Relaxed structures from a DFT study of gaseous Te(iPr)F; name: fluoro(isopropyl)tellurium

They can include metastable forms and fragments. An ion may have rearranged or come apart. Learned potentials proposed many of the starting structures.

The neutral form of Te(iPr)F (3 C, 1 F, 7 H and 1 Te atoms, singlet), relaxed in ωB97X-D3(BJ):
12
pbc="F F F"
Te 0.224 -1.692 -1.408
C 1.042 0.594 0.39
C -0.145 -0.334 0.186
C -1.43 0.409 -0.168
H 0.865 1.242 1.255
H 1.194 1.226 -0.489
H 1.96 0.031 0.568
H -0.304 -0.951 1.072
H -2.275 -0.272 -0.302
H -1.689 1.106 0.634
H -1.306 0.994 -1.085
F 1.863 -2.354 -0.652

The cation of Te(iPr)F (3 C, 1 F, 7 H and 1 Te atoms, charge +1, doublet), relaxed in ωB97X-D3(BJ):
12
pbc="F F F"
Te 1.195 -1.792 -0.643
C 0.74 0.728 0.872
C -0.091 -0.458 0.382
C -1.235 -0.078 -0.557
H 0.072 1.401 1.414
H 1.168 1.285 0.036
H 1.539 0.43 1.555
H -0.45 -1.065 1.221
H -1.824 -0.94 -0.876
H -1.901 0.597 -0.014
H -0.867 0.454 -1.436
F 1.653 -0.561 -1.955

The anion of Te(iPr)F (3 C, 1 F, 7 H and 1 Te atoms, charge -1, doublet), relaxed in ωB97X-D3(BJ):
12
pbc="F F F"
Te 0.243 -1.618 -1.627
C 1.039 0.581 0.317
C -0.142 -0.344 0.059
C -1.44 0.429 -0.127
H 0.878 1.177 1.229
H 1.175 1.272 -0.523
H 1.948 -0.012 0.433
H -0.234 -1.043 0.892
H -2.289 -0.244 -0.273
H -1.645 1.063 0.749
H -1.38 1.081 -1.005
F 1.846 -2.343 -0.125
